Relaxed surfaces of TlBO3 (R-3c)

Miller indices refer to the conventional cell with roughly a = 4.9 Å, c = 16.0 Å. A slab's termination, or an adsorbate's site, needn't be the most stable one. Unless it was free, the lattice is the bulk crystal's, which may come from another functional.

A (10-14) slab with H2O added as an adsorbate (12 B, 2 H, 37 O and 12 Tl atoms), relaxed in r2SCAN with the first 20 atoms held:
63
Lattice="4.9725 7.8717 0 -4.9725 7.8717 0 0 0 21.9224" pbc="T T F"
O 0.779 3.34 5.942
O -0.788 7.272 5.944
O 4.184 7.273 5.942
O 0.777 11.209 5.943
B -0.114 0.324 6.677
O -1.284 4.282 6.663
B 0.103 4.259 6.68
O -3.7 8.219 6.659
B -0.114 8.194 6.68
O 1.273 8.217 6.662
B 0.102 12.131 6.678
O -1.285 12.154 6.659
Tl -2.456 6.285 6.791
Tl 2.518 6.285 6.791
Tl -2.529 10.221 6.79
Tl 2.443 10.221 6.791
O -0.767 1.268 7.487
O 0.756 5.202 7.491
O -0.768 9.138 7.49
O 0.754 13.075 7.487
O -1.772 6.576 8.942
O 1.803 10.48 8.948
O 3.189 6.635 8.959
O -3.224 10.496 8.964
Tl -0.027 1.544 9.732
O -1.11 3.519 9.718
Tl 0.019 5.509 9.704
O -3.842 7.487 9.686
B -2.462 7.49 9.7
O 1.117 7.499 9.743
Tl -0.027 9.464 9.669
B -2.535 11.418 9.72
O -1.155 11.425 9.659
B 2.479 11.406 9.702
Tl 0 13.383 9.668
B 2.494 7.494 9.772
O 1.812 12.346 10.437
O 1.774 4.45 10.511
O -1.798 8.408 10.469
O 3.173 8.369 10.604
O 0.66 9.84 11.826
O -0.68 13.612 11.793
O -0.751 5.872 11.882
O 0.702 1.766 12.057
Tl -2.467 4.736 12.588
Tl -2.443 8.684 12.626
O -1.27 2.851 12.711
Tl 2.473 4.812 12.725
B -0.091 6.803 12.685
O 1.291 6.778 12.711
Tl 2.356 8.802 12.684
B 0.047 10.766 12.682
B 0.117 2.835 12.765
O -1.33 10.736 12.777
O -3.7 6.643 12.911
B -0.029 14.09 12.914
O -0.759 7.736 13.424
O 0.784 11.646 13.408
O 0.788 3.758 13.481
O -0.874 14.051 14.032
H 3.855 7.057 14.45
O 3.116 8.462 14.613
H 3.542 9.285 14.882

A (10-14) slab with H2O added as an adsorbate (12 B, 2 H, 37 O and 12 Tl atoms), relaxed in r2SCAN with the first 20 atoms held:
63
Lattice="4.9725 7.8717 0 -4.9725 7.8717 0 0 0 21.9224" pbc="T T F"
O 0.779 3.34 5.942
O -0.788 7.272 5.944
O 4.184 7.273 5.942
O 0.777 11.209 5.943
B -0.114 0.324 6.677
O -1.284 4.282 6.663
B 0.103 4.259 6.68
O -3.7 8.219 6.659
B -0.114 8.194 6.68
O 1.273 8.217 6.662
B 0.102 12.131 6.678
O -1.285 12.154 6.659
Tl -2.456 6.285 6.791
Tl 2.518 6.285 6.791
Tl -2.529 10.221 6.79
Tl 2.443 10.221 6.791
O -0.767 1.268 7.487
O 0.756 5.202 7.491
O -0.768 9.138 7.49
O 0.754 13.075 7.487
O -1.795 6.583 8.94
O -3.193 10.508 8.949
O 3.199 6.562 8.955
O 1.773 10.523 8.959
Tl -0.007 1.595 9.705
O -1.137 3.557 9.71
Tl -0.01 5.525 9.703
O -3.848 7.497 9.725
B -2.468 7.497 9.706
O 1.138 7.49 9.696
B 2.518 7.487 9.705
Tl 0.001 9.456 9.697
B -2.513 11.422 9.714
O -1.134 11.425 9.716
B 2.455 11.433 9.732
Tl 0.014 13.388 9.721
O 1.775 4.463 10.478
O -1.787 8.42 10.462
O 3.189 8.411 10.466
O 1.784 12.344 10.509
O -0.766 5.882 11.849
O 0.759 1.926 11.927
O 0.707 9.738 11.947
O -0.763 13.727 11.94
Tl 2.446 4.751 12.61
Tl -2.453 8.679 12.61
Tl 2.505 8.702 12.616
O -1.302 2.816 12.737
B 0.077 2.84 12.732
Tl -2.541 4.775 12.727
B -0.103 6.779 12.68
B 0.067 10.702 12.747
O 1.283 6.745 12.753
O -3.706 6.778 12.78
O -1.33 10.68 12.753
B -0.122 14.675 12.751
O 0.738 3.772 13.493
O -0.79 7.651 13.483
O 4.172 7.726 13.481
O 0.729 11.617 13.478
H -0.473 4.642 14.461
O -1.308 5.093 14.744
H -1.109 6.045 14.762

A (10-14) slab with NH3 added as an adsorbate (12 B, 3 H, 1 N, 36 O and 12 Tl atoms), relaxed in r2SCAN with the first 20 atoms held:
64
Lattice="4.9725 7.8717 0 -4.9725 7.8717 0 0 0 21.9224" pbc="T T F"
O 0.779 3.34 5.942
O -0.788 7.272 5.944
O 4.184 7.273 5.942
O 0.777 11.209 5.943
B -0.114 0.324 6.677
O -1.284 4.282 6.663
B 0.103 4.259 6.68
O -3.7 8.219 6.659
B -0.114 8.194 6.68
O 1.273 8.217 6.662
B 0.102 12.131 6.678
O -1.285 12.154 6.659
Tl -2.456 6.285 6.791
Tl 2.518 6.285 6.791
Tl -2.529 10.221 6.79
Tl 2.443 10.221 6.791
O -0.767 1.268 7.487
O 0.756 5.202 7.491
O -0.768 9.138 7.49
O 0.754 13.075 7.487
O -1.792 6.574 8.946
O 1.786 10.505 8.939
O 3.185 6.6 8.962
O -3.211 10.495 8.951
Tl -0.027 1.577 9.726
O -1.135 3.553 9.721
Tl -0.006 5.529 9.699
O -3.851 7.492 9.707
B -2.472 7.49 9.708
O 1.123 7.494 9.726
B 2.502 7.498 9.746
Tl -0.003 9.464 9.71
B -2.531 11.419 9.701
O -1.151 11.427 9.693
B 2.458 11.425 9.699
Tl -0.016 13.395 9.696
O 1.777 12.355 10.445
O 1.768 4.47 10.462
O -1.79 8.403 10.473
O 3.176 8.401 10.534
O 0.755 1.909 11.946
O -0.764 5.85 11.91
O 0.74 9.829 11.855
O -0.714 13.673 11.927
Tl -2.53 4.744 12.587
Tl 2.456 4.769 12.604
Tl -2.445 8.685 12.61
O -3.653 6.741 12.743
B -0.094 6.76 12.733
Tl 2.528 8.715 12.736
B 0.087 10.727 12.689
B -0.076 14.622 12.749
O -1.269 2.846 12.776
B 0.119 2.864 12.755
O 1.287 6.734 12.76
O -1.299 10.688 12.783
O 0.804 3.775 13.495
O 4.217 7.628 13.509
O -0.768 7.677 13.496
O 0.776 11.615 13.474
H 0.588 8.569 14.669
N 1.479 9.053 14.813
H 1.315 10.045 14.959
H 1.988 8.649 15.588

A (10-14) slab (12 B, 36 O and 12 Tl atoms), relaxed in r2SCAN with the first 20 atoms held:
60
Lattice="4.9725 7.8717 0 -4.9725 7.8717 0 0 0 21.9224" pbc="T T F"
O 0.779 3.34 5.942
O -0.788 7.272 5.944
O 4.184 7.273 5.942
O 0.777 11.209 5.943
B -0.114 0.324 6.677
O -1.284 4.282 6.663
B 0.103 4.259 6.68
O -3.7 8.219 6.659
B -0.114 8.194 6.68
O 1.273 8.217 6.662
B 0.102 12.131 6.678
O -1.285 12.154 6.659
Tl -2.456 6.285 6.791
Tl 2.518 6.285 6.791
Tl -2.529 10.221 6.79
Tl 2.443 10.221 6.791
O -0.767 1.268 7.487
O 0.756 5.202 7.491
O -0.768 9.138 7.49
O 0.754 13.075 7.487
O -1.785 6.575 8.953
O 3.187 6.576 8.952
O -3.199 10.508 8.951
O 1.775 10.511 8.953
Tl -0.006 1.592 9.71
O -1.141 3.559 9.715
Tl -0.006 5.528 9.713
O -3.842 7.496 9.711
B -2.462 7.496 9.712
O 1.13 7.496 9.714
B 2.51 7.496 9.712
Tl -0.006 9.465 9.712
B -2.523 11.43 9.711
O -1.143 11.433 9.708
B 2.451 11.431 9.713
Tl -0.005 13.399 9.708
O 1.771 4.477 10.472
O -1.785 8.416 10.472
O 3.189 8.416 10.472
O 1.773 12.353 10.472
O 0.755 1.915 11.936
O -0.767 5.855 11.936
O 0.757 9.792 11.93
O -0.765 13.72 11.933
Tl -2.529 4.77 12.633
Tl 2.444 4.771 12.632
Tl -2.455 8.706 12.633
Tl 2.517 8.707 12.631
B 0.103 2.86 12.745
B -0.114 6.798 12.745
B 0.103 10.733 12.743
B -0.114 14.665 12.743
O -1.285 2.836 12.766
O -3.699 6.77 12.763
O 1.274 6.775 12.764
O -1.284 10.709 12.761
O 0.775 3.784 13.479
O -0.787 7.721 13.481
O 4.182 7.713 13.479
O 0.778 11.65 13.482
